Relaxed point defects in ScAuMg2O4 (P-3m1)

Each is one defect in a periodic cell, named by the atoms that it adds and removes. Nearby atoms may have rearranged, and its site needn't be the most stable one. Unless it was free, the lattice is the bulk crystal's, which may come from another functional.

One O vacancy (Au9Mg18O35Sc9, charge +2), loosely relaxed in r2SCAN:
71
Lattice="9.7488 0 0 4.8744 8.4427 0 0 0 11.1787" pbc="T T T"
Sc 4.879 2.806 0.035
Sc 6.511 5.634 0.037
Sc 9.751 5.636 0.002
Sc 12.989 5.636 0.039
Sc 8.134 8.44 0.003
Sc 11.369 8.442 0.003
O 3.219 1.909 1.006
O 6.534 1.909 1.008
O 8.116 4.647 1.007
O 11.385 4.646 1.006
O 4.876 4.692 1.029
O 6.456 7.519 1.005
O 9.751 7.505 1.043
O 13.047 7.521 1.005
Mg 3.247 1.88 2.98
Mg 6.498 1.882 2.981
Mg 4.872 4.698 3.004
Mg 8.122 4.696 2.98
Mg 11.372 4.691 2.981
Mg 6.497 7.517 2.98
Mg 9.75 7.508 3.029
Mg 13.003 7.517 2.98
O 3.241 0.009 3.514
O 6.511 0.011 3.512
O 1.648 2.829 3.544
O 4.872 2.814 3.491
O 8.096 2.835 3.544
O 6.504 5.641 3.487
O 9.749 5.619 3.511
O 12.989 5.641 3.483
O 4.876 8.431 3.546
Mg 9.744 1.89 3.796
Au 12.974 5.646 5.546
Au 3.243 0.002 5.588
Au 6.518 0.006 5.585
Au 4.874 2.804 5.556
Au 1.735 2.86 5.637
Au 8.012 2.878 5.635
Au 6.516 5.644 5.551
Au 9.751 5.612 5.584
Au 4.886 8.339 5.639
O 4.876 2.801 7.62
O 6.513 5.635 7.616
O 12.987 5.635 7.612
O 6.513 0.002 7.66
O 1.647 2.816 7.702
O 8.107 2.822 7.7
O 9.753 5.613 7.659
O 4.881 8.426 7.704
O 8.124 8.442 7.662
Mg 3.283 3.77 8.121
Mg 6.47 3.769 8.123
Mg 4.876 6.53 8.117
Mg 1.633 0.933 8.186
Mg 4.881 0.933 8.168
Mg 8.13 0.937 8.184
Mg 9.753 3.744 8.181
Mg 8.132 6.562 8.168
Mg 11.373 6.566 8.169
O 4.877 0.945 10.149
O 3.299 3.783 10.093
O 6.452 3.782 10.092
O 4.875 6.513 10.092
O 8.122 6.565 10.149
O 11.379 6.567 10.15
O 1.565 0.976 10.187
O 8.192 0.979 10.187
O 9.749 3.676 10.187
Sc 1.781 2.903 11.001
Sc 7.968 2.906 11.002
Sc 4.877 8.269 10.999

One O vacancy (Au9Mg18O35Sc9, charge +1, atomic moments summing to 0.4 μB), loosely relaxed in r2SCAN:
71
Lattice="9.7488 0 0 4.8744 8.4427 0 0 0 11.1787" pbc="T T T"
Sc 3.256 0.001 0.005
Sc 6.496 0.002 0.004
Sc 4.878 2.809 0.011
Sc 6.509 5.632 0.013
Sc 9.75 5.636 0.004
Sc 12.991 5.635 0.016
O 3.248 1.894 1.024
O 6.505 1.892 1.026
O 4.876 4.693 1.024
O 8.114 4.681 1.025
O 11.39 4.681 1.022
O 6.484 7.5 1.022
O 9.751 7.506 1.045
O 13.018 7.499 1.021
Mg 3.25 1.883 2.993
Mg 6.496 1.883 2.994
Mg 4.873 4.696 2.996
Mg 8.121 4.698 2.993
Mg 11.374 4.697 2.992
Mg 6.498 7.51 2.991
Mg 9.748 7.511 3.022
Mg 12.998 7.509 2.992
Mg 9.746 1.883 3.212
O 3.243 0.009 3.519
O 6.505 0.009 3.518
O 1.639 2.828 3.532
O 4.873 2.819 3.509
O 8.107 2.829 3.534
O 6.499 5.636 3.507
O 9.748 5.627 3.516
O 12.996 5.635 3.505
O 4.874 8.431 3.532
Au 3.239 0.007 5.592
Au 6.516 0.008 5.591
Au 1.642 2.822 5.611
Au 4.875 2.81 5.575
Au 8.108 2.827 5.612
Au 6.506 5.637 5.573
Au 9.752 5.621 5.59
Au 12.992 5.639 5.571
Au 4.878 8.432 5.611
O 4.878 2.805 7.642
O 6.507 5.63 7.641
O 12.998 5.629 7.64
O 3.247 0 7.664
O 6.511 0.001 7.663
O 1.63 2.812 7.683
O 8.126 2.813 7.682
O 9.753 5.618 7.662
O 4.879 8.441 7.683
Mg 3.264 3.755 8.142
Mg 6.492 3.755 8.141
Mg 4.878 6.554 8.142
Mg 1.628 0.937 8.191
Mg 4.879 0.932 8.171
Mg 8.131 0.938 8.191
Mg 9.753 3.746 8.19
Mg 8.13 6.564 8.172
Mg 11.376 6.564 8.172
O 4.876 0.938 10.143
O 3.26 3.753 10.118
O 6.494 3.755 10.117
O 4.879 6.562 10.119
O 8.127 6.569 10.144
O 11.374 6.57 10.144
O 1.586 0.963 10.177
O 8.167 0.965 10.177
O 9.75 3.706 10.178
Sc 1.711 2.866 11.098
Sc 8.039 2.867 11.099
Sc 4.875 8.348 11.098

One Sc vacancy (Au9Mg18O36Sc8, charge -3), relaxed in r2SCAN:
71
Lattice="9.7488 0 0 4.8744 8.4427 0 0 0 11.1787" pbc="T T T"
Sc 4.873 2.815 0.007
O 8.139 4.701 1.003
O 11.357 4.701 1.004
O 9.747 7.49 1.003
O 3.258 1.883 1.096
O 6.49 1.881 1.095
O 9.748 2.163 1.114
O 4.873 4.682 1.094
O 6.739 7.368 1.111
O 12.751 7.365 1.114
Mg 8.122 4.701 2.911
Mg 11.371 4.701 2.911
Mg 9.745 7.514 2.911
Mg 3.249 1.887 3.002
Mg 6.494 1.887 3.002
Mg 9.746 1.896 2.968
Mg 4.872 4.699 3.001
Mg 6.501 7.512 2.963
Mg 12.988 7.512 2.966
O 3.26 0.008 3.543
O 6.481 0.009 3.545
O 9.745 0.011 3.527
O 8.113 2.837 3.546
O 11.379 2.836 3.545
O 6.504 5.627 3.542
O 9.747 5.637 3.491
O 12.989 5.626 3.544
O 4.872 2.824 3.573
Au 9.748 5.63 5.545
Au 3.267 0 5.583
Au 6.478 0.004 5.587
Au 9.746 0.004 5.582
Au 1.633 2.831 5.586
Au 4.872 2.818 5.626
Au 8.111 2.831 5.588
Au 6.507 5.615 5.582
Au 12.987 5.615 5.584
O 1.631 2.821 7.626
O 8.117 2.82 7.628
O 3.242 5.611 7.625
O 6.508 5.611 7.624
O 9.749 5.623 7.599
O 4.876 8.437 7.64
O 8.139 8.438 7.625
O 11.36 8.439 7.627
O 4.874 2.81 7.679
Mg 1.632 0.936 8.204
Mg 8.12 0.935 8.206
Mg 9.749 3.749 8.17
Mg 4.875 6.552 8.202
Mg 8.127 6.56 8.17
Mg 11.373 6.56 8.17
Mg 4.875 0.933 8.257
Mg 3.249 3.746 8.257
Mg 6.5 3.747 8.258
O 1.87 1.081 10.056
O 7.884 1.078 10.059
O 9.748 3.763 10.078
O 4.874 6.284 10.056
O 8.132 6.564 10.077
O 11.363 6.563 10.076
O 4.874 0.956 10.165
O 3.265 3.745 10.165
O 6.483 3.745 10.166
Sc 3.178 0.003 11.175
Sc 6.569 0.003 11.173
Sc 1.589 2.754 11.173
Sc 8.157 2.754 11.173
Sc 9.748 5.631 11.162
Sc 6.464 5.693 11.175
Sc 13.031 5.694 11.173

One Au vacancy (Au8Mg18O36Sc9, charge -1), relaxed in r2SCAN:
71
Lattice="9.7488 0 0 4.8744 8.4427 0 0 0 11.1787" pbc="T T T"
Sc 4.874 2.816 0.014
O 9.75 1.907 1.021
O 8.131 4.695 1.033
O 11.368 4.694 1.035
O 6.525 7.491 1.02
O 9.75 7.498 1.032
O 12.973 7.489 1.021
O 3.253 1.88 1.054
O 6.496 1.88 1.052
O 4.874 4.688 1.055
Mg 9.747 1.833 3.013
Mg 3.239 1.873 3.011
Mg 6.507 1.875 3.009
Mg 4.874 4.708 3.013
Mg 8.127 4.696 2.987
Mg 11.37 4.695 2.99
Mg 6.459 7.532 3.009
Mg 9.748 7.505 2.986
Mg 13.036 7.533 3.011
O 9.748 0.002 3.4
O 4.873 2.819 3.523
O 8.127 2.826 3.527
O 11.368 2.824 3.529
O 6.511 5.634 3.525
O 9.748 5.632 3.52
O 12.987 5.633 3.528
O 8.129 8.436 3.524
O 11.367 8.439 3.525
Au 6.502 0.009 5.589
Au 1.622 2.806 5.588
Au 4.874 2.813 5.589
Au 8.121 2.806 5.589
Au 6.504 5.637 5.586
Au 9.75 5.632 5.586
Au 13.005 5.642 5.587
Au 8.118 8.438 5.587
O 1.637 2.81 7.646
O 8.114 2.81 7.649
O 3.257 5.619 7.644
O 6.498 5.619 7.647
O 3.258 0.004 7.651
O 6.496 0.008 7.651
O 4.876 2.812 7.655
O 9.752 5.625 7.652
O 4.876 8.441 7.768
Mg 1.587 0.91 8.163
Mg 4.877 0.939 8.189
Mg 8.167 0.911 8.165
Mg 3.254 3.748 8.184
Mg 6.498 3.749 8.186
Mg 9.751 3.736 8.164
Mg 4.878 6.611 8.16
Mg 8.118 6.568 8.166
Mg 11.386 6.57 8.164
O 4.875 0.947 10.142
O 3.256 3.75 10.139
O 6.493 3.75 10.141
O 9.75 3.757 10.122
O 8.128 6.565 10.123
O 11.371 6.565 10.121
O 1.651 0.954 10.153
O 8.099 0.953 10.154
O 4.874 6.538 10.153
Sc 0.001 0.001 11.177
Sc 3.246 0.001 11.177
Sc 6.504 0.001 11.176
Sc 1.624 2.812 11.176
Sc 8.127 2.811 11.176
Sc 3.251 5.633 11.175
Sc 6.496 5.634 11.176
Sc 9.75 5.629 11.16

One interstitial Mg atom (Au9Mg19O36Sc9, charge +2), loosely relaxed in r2SCAN:
73
Lattice="9.7488 0 0 4.8744 8.4427 0 0 0 11.1787" pbc="T T T"
Sc 4.88 2.815 0.037
Sc 8.124 2.815 0.04
Sc 6.503 5.622 0.04
Sc 9.759 5.632 0.005
Sc 12.994 5.63 0.006
Sc 11.375 8.432 0.005
O 11.376 4.685 1.02
O 9.745 7.506 1.021
O 13.006 7.506 1.019
O 6.501 1.87 1.053
O 4.871 4.691 1.058
O 8.133 4.692 1.056
O 3.172 1.831 1.162
O 9.829 1.833 1.162
O 6.501 7.595 1.161
Mg 1.625 0.937 2.001
Mg 6.5 1.869 2.999
Mg 4.866 4.699 3.005
Mg 8.134 4.7 3.001
Mg 11.374 4.675 2.981
Mg 9.728 7.52 2.981
Mg 13.017 7.519 2.979
Mg 3.435 1.991 3.241
Mg 9.564 1.99 3.249
Mg 6.498 7.296 3.256
O 3.151 0.062 3.449
O 0.095 0.061 3.451
O 1.625 2.708 3.452
O 9.754 5.636 3.513
O 12.996 5.635 3.516
O 11.374 8.44 3.509
O 5.002 2.889 3.617
O 7.996 2.892 3.618
O 6.501 5.487 3.616
Au 0.032 0.017 5.565
Au 3.223 0.021 5.563
Au 1.631 2.779 5.565
Au 9.761 5.633 5.58
Au 12.989 5.636 5.585
Au 11.381 8.429 5.576
Au 4.939 2.843 5.674
Au 8.054 2.851 5.678
Au 6.505 5.564 5.673
O 1.63 2.811 7.63
O 3.251 5.624 7.645
O 9.756 5.623 7.642
O 4.876 8.435 7.63
O 8.132 8.435 7.628
O 11.379 8.434 7.638
O 4.889 2.813 7.715
O 8.116 2.815 7.719
O 6.504 5.611 7.714
Mg 1.63 0.931 8.164
Mg 4.887 0.929 8.165
Mg 8.122 0.93 8.168
Mg 3.257 3.753 8.166
Mg 9.751 3.752 8.167
Mg 4.874 6.555 8.168
Mg 8.134 6.555 8.166
Mg 11.378 6.561 8.167
Mg 6.502 3.747 8.266
O 1.628 0.937 10.144
O 4.871 0.954 10.142
O 8.132 0.954 10.145
O 3.264 3.739 10.143
O 9.74 3.738 10.145
O 4.896 6.562 10.145
O 8.108 6.562 10.144
O 11.376 6.566 10.137
O 6.5 3.752 10.222
Sc 11.378 2.884 11.066
Sc 8.19 8.405 11.065
Sc 14.566 8.406 11.066

One interstitial Mg atom (Au9Mg19O36Sc9, charge +1, atomic moments summing to 0.8 μB), loosely relaxed in r2SCAN:
73
Lattice="9.7488 0 0 4.8744 8.4427 0 0 0 11.1787" pbc="T T T"
Sc 9.758 5.63 0.005
Sc 12.996 5.631 0.007
Sc 11.377 8.434 0.005
Sc 4.878 2.815 0.054
Sc 8.126 2.814 0.056
Sc 6.502 5.626 0.055
O 11.377 4.698 1.004
O 9.754 7.502 1.004
O 12.995 7.5 1.005
O 3.182 1.834 1.111
O 9.818 1.837 1.109
O 6.5 1.865 1.067
O 4.869 4.694 1.073
O 8.134 4.695 1.069
O 6.502 7.585 1.112
Mg 1.623 0.94 1.97
Mg 6.501 1.861 3.007
Mg 4.864 4.699 3.015
Mg 8.139 4.699 3.01
Mg 11.375 4.665 2.964
Mg 9.721 7.523 2.965
Mg 13.025 7.521 2.964
O 0.09 0.054 3.324
O 3.158 0.056 3.338
Mg 3.415 1.979 3.26
Mg 9.583 1.976 3.274
O 1.626 2.716 3.319
Mg 6.498 7.315 3.264
O 9.761 5.638 3.51
O 12.99 5.636 3.513
O 11.374 8.43 3.507
O 4.996 2.88 3.61
O 8.003 2.885 3.613
O 6.503 5.495 3.61
Au 0.112 0.076 5.587
Au 3.138 0.072 5.582
Au 1.62 2.683 5.587
Au 9.764 5.632 5.577
Au 12.988 5.638 5.582
Au 11.382 8.426 5.575
Au 4.934 2.831 5.672
Au 8.061 2.841 5.678
Au 6.507 5.572 5.671
O 3.256 5.624 7.642
O 9.754 5.624 7.639
O 11.379 8.437 7.637
O 4.898 2.816 7.719
O 8.11 2.819 7.724
O 6.505 5.607 7.717
O 8.141 8.432 7.732
O 14.614 8.429 7.749
O 11.381 2.829 7.752
Mg 1.629 0.935 8.181
Mg 4.889 0.933 8.178
Mg 8.12 0.934 8.181
Mg 3.264 3.754 8.181
Mg 9.747 3.755 8.18
Mg 4.877 6.552 8.182
Mg 8.133 6.555 8.177
Mg 11.38 6.561 8.162
Mg 6.503 3.749 8.28
O 8.11 6.541 10.15
O 11.375 6.567 10.126
O 1.626 0.938 10.162
O 4.89 0.962 10.151
O 8.112 0.965 10.153
O 3.286 3.753 10.152
O 6.5 3.753 10.229
O 9.719 3.751 10.151
O 4.894 6.537 10.153
Sc 11.377 2.888 11.044
Sc 8.185 8.405 11.046
Sc 14.563 8.403 11.044

One interstitial Sc atom (Au9Mg18O36Sc10, charge +3), loosely relaxed in r2SCAN:
73
Lattice="9.7488 0 0 4.8744 8.4427 0 0 0 11.1787" pbc="T T T"
Sc 4.87 2.845 0.023
Sc 6.471 5.612 0.019
Sc 12.965 5.647 0.023
O 9.76 1.874 0.884
O 6.486 1.894 1.016
O 8.103 4.692 1.015
O 11.341 4.654 0.974
O 9.718 7.521 1.009
O 13.015 7.55 0.974
O 4.852 4.705 1.059
O 3.052 1.844 1.161
O 6.424 7.701 1.159
Sc 1.326 1.12 2.049
Mg 11.397 4.63 2.931
Mg 13.063 7.52 2.932
Mg 6.616 1.85 2.956
Mg 8.206 4.601 2.957
Mg 4.902 4.677 3.004
Mg 9.792 7.477 2.967
Mg 3.521 1.908 3.181
Mg 6.602 7.259 3.168
O 0.156 0.036 3.528
O 3.231 0.01 3.466
O 1.682 2.666 3.533
O 3.265 5.622 3.47
O 9.792 5.589 3.485
O 11.424 8.423 3.483
O 5.069 2.848 3.575
O 8.141 2.803 3.633
O 6.571 5.45 3.57
Mg 9.689 1.92 4.278
Au 9.772 5.616 5.543
Au 12.969 5.649 5.535
Au 11.389 8.422 5.542
Au 4.929 2.83 5.631
Au 6.521 5.577 5.625
Au 8.148 8.422 5.556
Au 1.888 2.863 5.657
Au 7.9 2.933 5.703
Au 4.958 8.205 5.652
O 9.736 5.646 7.596
O 12.973 5.644 7.595
O 8.14 8.432 7.605
O 11.344 8.441 7.595
O 1.65 2.837 7.694
O 4.866 2.825 7.668
O 8.057 2.846 7.726
O 6.488 5.631 7.664
O 4.862 8.413 7.69
Mg 1.643 0.925 8.119
Mg 8.08 0.94 8.103
Mg 9.721 3.778 8.098
Mg 4.871 0.945 8.17
Mg 3.276 3.796 8.176
Mg 4.852 6.524 8.173
Mg 8.118 6.562 8.169
Mg 11.354 6.575 8.154
Mg 6.452 3.779 8.252
O 1.629 0.938 10.074
O 4.824 0.985 10.147
O 8.056 0.963 10.067
O 3.283 3.776 10.124
O 9.694 3.798 10.064
O 4.871 6.528 10.124
O 8.059 6.587 10.147
O 11.353 6.58 10.125
O 6.436 3.788 10.187
Sc 11.341 2.925 10.887
Sc 14.513 8.417 10.889
Sc 8.077 2.841 11.131
Sc 8.144 8.432 11.074
Sc 6.466 0.006 11.163
Sc 9.728 5.653 11.162

One interstitial Sc atom (Au9Mg18O36Sc10, charge +2, atomic moments summing to 0.8 μB), loosely relaxed in r2SCAN:
73
Lattice="9.7488 0 0 4.8744 8.4427 0 0 0 11.1787" pbc="T T T"
Sc 6.449 5.611 0.04
Sc 9.705 5.628 0.002
Sc 12.946 5.606 0.017
Sc 4.828 2.814 0.073
O 9.748 1.882 0.725
O 11.321 4.633 0.879
O 6.489 1.867 1.036
O 9.724 7.502 1.023
O 13.003 7.531 0.981
O 3.124 1.788 1.108
O 4.839 4.7 1.089
O 8.061 4.685 1.053
O 6.411 7.676 1.166
Sc 1.311 1.211 1.931
Mg 11.395 4.636 2.832
Mg 13.097 7.539 2.934
Mg 6.664 1.849 2.968
Mg 8.196 4.62 2.98
Mg 4.911 4.688 3.022
Mg 9.804 7.497 2.969
Mg 3.479 1.955 3.193
O 1.639 2.712 3.248
Mg 6.604 7.332 3.153
O 3.269 0.032 3.497
O 0.166 0.108 3.51
O 3.255 5.624 3.461
O 9.805 5.6 3.468
O 11.448 8.421 3.493
O 5.099 2.84 3.57
O 6.567 5.51 3.579
O 8.207 2.805 3.65
Mg 9.895 2.098 4.306
Au 9.768 5.611 5.525
Au 12.925 5.603 5.528
Au 11.393 8.399 5.544
Au 3.268 0.02 5.579
Au 5.046 2.818 5.636
Au 6.513 5.61 5.628
Au 4.917 8.304 5.606
Au 7.943 2.914 5.702
Au 2.285 2.793 5.781
O 12.954 5.617 7.59
O 9.706 5.657 7.575
O 8.128 8.433 7.631
O 11.332 8.417 7.591
O 4.899 2.813 7.676
O 8.029 2.837 7.723
O 6.477 5.632 7.667
O 14.586 8.406 7.653
Mg 1.616 0.922 8.131
Mg 8.062 0.932 8.102
Mg 9.675 3.796 8.102
Mg 4.87 0.935 8.191
Mg 3.274 3.765 8.196
Mg 4.83 6.519 8.158
Mg 8.099 6.565 8.198
Mg 11.337 6.552 8.161
O 11.321 2.844 8.331
Mg 6.451 3.79 8.29
O 8.022 0.93 10.049
O 1.618 0.795 10.09
O 3.358 3.79 10.142
O 9.532 3.875 10.059
O 4.851 6.5 10.106
O 11.335 6.572 10.116
O 4.827 0.96 10.151
O 6.406 3.783 10.213
O 8.041 6.562 10.159
Sc 11.28 2.894 10.548
Sc 14.482 8.378 10.878
Sc 8.045 2.843 11.135
Sc 8.141 8.405 11.096
Sc 11.331 8.431 11.166

O in place of one Mg atom (Au9Mg17O37Sc9, charge -2), loosely relaxed in r2SCAN:
72
Lattice="9.7488 0 0 4.8744 8.4427 0 0 0 11.1787" pbc="T T T"
Sc 4.874 2.838 0.008
Sc 8.15 2.828 0.004
Sc 11.351 2.828 0.002
Sc 9.747 0.064 0.223
O 9.751 1.974 0.879
O 3.26 1.889 1.026
O 6.491 1.888 1.025
O 4.877 4.706 1.041
O 8.129 4.716 1.011
O 11.371 4.715 1.01
O 6.584 7.466 1
O 9.75 7.523 1.016
O 12.914 7.463 0.997
O 9.74 0.443 2.713
Mg 6.516 7.583 2.932
Mg 12.975 7.574 2.929
Mg 3.207 1.916 2.99
Mg 6.548 1.913 2.989
Mg 4.878 4.731 3.012
Mg 8.155 4.687 2.975
Mg 11.34 4.681 2.974
Mg 9.747 7.549 2.969
O 3.261 0.035 3.522
O 6.486 0.033 3.523
O 4.877 2.827 3.491
O 6.539 5.675 3.483
O 9.75 5.688 3.49
O 12.96 5.667 3.473
O 1.755 2.926 3.64
O 7.993 2.932 3.642
O 4.87 7.875 3.907
Au 6.516 5.658 5.548
Au 9.751 5.662 5.548
Au 12.985 5.653 5.536
Au 3.237 0.038 5.587
Au 6.505 0.033 5.587
Au 1.646 2.845 5.619
Au 4.878 2.834 5.553
Au 8.096 2.85 5.625
Au 9.747 0.025 5.807
O 4.878 2.842 7.632
O 6.49 5.662 7.636
O 9.754 5.655 7.618
O 13.017 5.664 7.626
O 3.251 0.028 7.661
O 6.506 0.028 7.66
O 8.122 2.833 7.709
O 11.381 2.833 7.706
O 9.753 0.064 7.832
Mg 11.38 6.584 8.149
Mg 1.648 0.977 8.247
Mg 4.878 0.971 8.161
Mg 8.109 0.977 8.247
Mg 3.258 3.783 8.159
Mg 6.498 3.783 8.165
Mg 9.752 3.776 8.153
Mg 4.879 6.6 8.227
Mg 8.128 6.585 8.151
O 4.877 0.965 10.108
O 3.276 3.774 10.111
O 6.477 3.772 10.115
O 9.75 3.819 10.094
O 8.137 6.577 10.095
O 11.362 6.575 10.094
O 1.651 0.936 10.176
O 8.101 0.935 10.177
O 4.875 6.576 10.168
Sc 3.255 0.017 11.148
Sc 6.494 0.015 11.146
Sc 6.499 5.638 11.152
Sc 9.75 5.637 11.153
Sc 13 5.636 11.152

O in place of one Mg atom (Au9Mg17O37Sc9, charge -4), loosely relaxed in r2SCAN:
72
Lattice="9.7488 0 0 4.8744 8.4427 0 0 0 11.1787" pbc="T T T"
Sc 3.256 0.021 0.004
Sc 4.873 2.857 0.007
Sc 6.51 5.674 0.006
Sc 12.989 5.674 0.008
Sc 9.748 0.107 0.347
O 9.75 2.177 0.793
O 3.275 1.926 1.036
O 6.475 1.923 1.033
O 8.148 4.72 0.982
O 11.351 4.721 0.98
O 6.759 7.391 1.023
O 12.744 7.399 1.016
O 9.751 7.533 1.015
O 4.876 4.705 1.057
O 9.75 0.144 2.215
Mg 8.158 4.651 2.933
Mg 11.324 4.652 2.93
Mg 3.178 1.88 2.98
Mg 6.553 1.879 2.977
Mg 4.871 4.722 3.026
Mg 9.74 7.535 2.959
Mg 6.32 7.594 3.013
Mg 13.161 7.602 3.001
O 12.925 5.599 3.445
O 4.868 2.787 3.487
O 6.564 5.602 3.468
O 9.741 5.662 3.458
O 8.088 8.439 3.526
O 11.392 8.438 3.523
O 1.723 2.895 3.629
O 8.009 2.891 3.627
O 4.851 7.486 4.343
Au 4.877 2.815 5.543
Au 6.547 5.594 5.546
Au 12.966 5.593 5.52
Au 9.749 5.672 5.507
Au 3.223 0.031 5.582
Au 6.524 0.023 5.58
Au 1.637 2.827 5.614
Au 8.099 2.825 5.614
Au 4.892 8.283 6.073
O 4.878 2.84 7.622
O 3.28 5.669 7.637
O 9.753 5.677 7.571
O 3.26 0.042 7.66
O 6.505 0.04 7.658
O 1.647 2.841 7.702
O 8.107 2.839 7.701
O 6.485 5.666 7.656
O 9.763 0.113 8.085
Mg 9.752 3.79 8.091
Mg 8.126 6.593 8.133
Mg 11.387 6.589 8.125
Mg 4.883 0.975 8.176
Mg 3.269 3.8 8.158
Mg 6.488 3.796 8.165
Mg 1.677 0.997 8.3
Mg 8.094 0.993 8.292
Mg 4.881 6.615 8.3
O 9.749 3.892 10.006
O 4.875 0.99 10.104
O 3.298 3.801 10.091
O 6.454 3.797 10.096
O 8.154 6.594 10.058
O 11.347 6.59 10.052
O 1.705 0.974 10.215
O 8.047 0.974 10.208
O 4.875 6.573 10.232
Sc 8.14 2.864 11.133
Sc 11.357 2.866 11.132
Sc 9.75 5.662 11.118
Sc 6.494 0.022 11.173

O in place of one Mg atom (Au9Mg17O37Sc9, charge -3, atomic moments summing to 0.9 μB), loosely relaxed in r2SCAN:
72
Lattice="9.7488 0 0 4.8744 8.4427 0 0 0 11.1787" pbc="T T T"
Sc 4.874 2.853 0.003
Sc 9.747 0.094 0.377
O 9.751 2.114 0.826
O 3.268 1.916 1.026
O 6.484 1.913 1.023
O 4.876 4.714 1.045
O 8.139 4.724 0.988
O 11.361 4.724 0.986
O 6.674 7.429 1.011
O 12.823 7.429 1.006
O 9.75 7.533 1.012
O 9.744 0.29 2.395
Mg 8.164 4.657 2.945
Mg 11.33 4.657 2.942
Mg 3.195 1.896 2.98
Mg 6.553 1.893 2.978
Mg 4.877 4.727 3.015
Mg 9.744 7.536 2.961
Mg 6.41 7.597 2.97
Mg 13.077 7.594 2.965
O 3.238 0.013 3.521
O 6.503 0.01 3.52
O 4.875 2.806 3.483
O 6.564 5.626 3.468
O 12.934 5.622 3.454
O 9.748 5.668 3.468
O 1.738 2.903 3.632
O 8.008 2.901 3.634
O 4.864 7.562 4.182
Au 4.877 2.831 5.542
Au 6.542 5.62 5.538
Au 12.964 5.619 5.521
Au 9.748 5.674 5.521
Au 3.231 0.046 5.583
Au 6.512 0.039 5.582
Au 1.644 2.839 5.617
Au 8.098 2.839 5.62
Au 4.881 8.363 5.94
O 4.878 2.854 7.621
O 6.484 5.683 7.638
O 9.754 5.681 7.587
O 13.028 5.685 7.624
O 3.251 0.051 7.659
O 6.508 0.05 7.658
O 8.112 2.847 7.707
O 11.391 2.848 7.704
O 9.757 0.112 7.95
Mg 9.752 3.797 8.111
Mg 8.127 6.604 8.137
Mg 11.385 6.602 8.132
Mg 4.88 0.987 8.165
Mg 3.266 3.808 8.152
Mg 6.491 3.806 8.158
Mg 1.664 1.003 8.291
Mg 8.098 1 8.29
Mg 4.88 6.628 8.276
O 9.75 3.868 10.036
O 4.876 0.985 10.102
O 3.292 3.796 10.093
O 6.461 3.794 10.097
O 8.145 6.592 10.071
O 11.355 6.59 10.066
O 1.67 0.957 10.21
O 8.083 0.954 10.21
O 4.875 6.59 10.21
Sc 8.143 2.857 11.142
Sc 11.357 2.858 11.141
Sc 9.751 5.656 11.129
Sc 3.254 0.025 11.162
Sc 6.494 0.023 11.158
Sc 6.505 5.664 11.162
Sc 12.993 5.663 11.161

O in place of one Sc atom (Au9Mg18O37Sc8, charge -3), loosely relaxed in r2SCAN:
72
Lattice="9.7488 0 0 4.8744 8.4427 0 0 0 11.1787" pbc="T T T"
Sc 4.852 2.806 0.007
O 11.322 4.605 0.961
O 8.129 4.69 0.993
O 9.633 7.476 0.968
O 13.386 7.591 1.045
O 6.472 1.844 1.101
O 3.243 1.864 1.079
O 9.732 2.121 1.094
O 4.848 4.656 1.102
O 6.692 7.363 1.081
O 12.023 7.025 1.434
Mg 8.201 4.756 2.901
Mg 11.463 4.776 2.864
Mg 6.565 7.548 2.944
Mg 9.86 7.563 2.869
Mg 3.296 1.915 2.987
Mg 6.55 1.943 3.008
Mg 9.805 1.947 2.96
Mg 4.946 4.723 3.007
Mg 13.075 7.567 3.04
O 3.343 0.03 3.512
O 1.691 2.901 3.515
O 8.172 2.891 3.533
O 6.573 5.664 3.526
O 9.832 5.689 3.471
O 0.089 0.072 3.564
O 6.561 0.09 3.586
O 4.916 2.852 3.571
O 3.34 5.661 3.559
Au 9.806 5.658 5.525
Au 0.063 0.041 5.611
Au 3.327 0.012 5.554
Au 6.518 0.047 5.613
Au 4.894 2.831 5.627
Au 1.675 2.878 5.557
Au 8.14 2.866 5.576
Au 3.294 5.633 5.591
Au 6.553 5.631 5.568
O 6.498 0 7.644
O 1.651 2.84 7.602
O 8.125 2.828 7.618
O 3.253 5.619 7.622
O 6.522 5.611 7.609
O 9.771 5.631 7.584
O 8.166 8.44 7.599
O 4.885 2.817 7.678
O 4.89 8.442 7.663
Mg 9.762 3.754 8.149
Mg 8.141 6.563 8.144
Mg 1.659 0.948 8.156
Mg 8.131 0.945 8.204
Mg 4.891 6.55 8.193
Mg 11.39 6.566 8.169
Mg 4.889 0.942 8.25
Mg 3.265 3.76 8.255
Mg 6.509 3.752 8.264
O 1.869 1.074 10.007
O 7.84 1.079 10.047
O 4.858 6.206 10.028
O 9.722 3.745 10.056
O 8.107 6.536 10.051
O 11.384 6.565 10.079
O 4.884 0.932 10.163
O 6.468 3.719 10.175
O 3.261 3.751 10.164
Sc 6.517 0.01 11.15
Sc 9.726 5.612 11.147
Sc 8.147 2.736 11.167
Sc 11.312 2.723 11.157
Sc 3.27 5.651 11.177
Sc 6.444 5.674 11.162
Sc 8.013 8.427 11.152
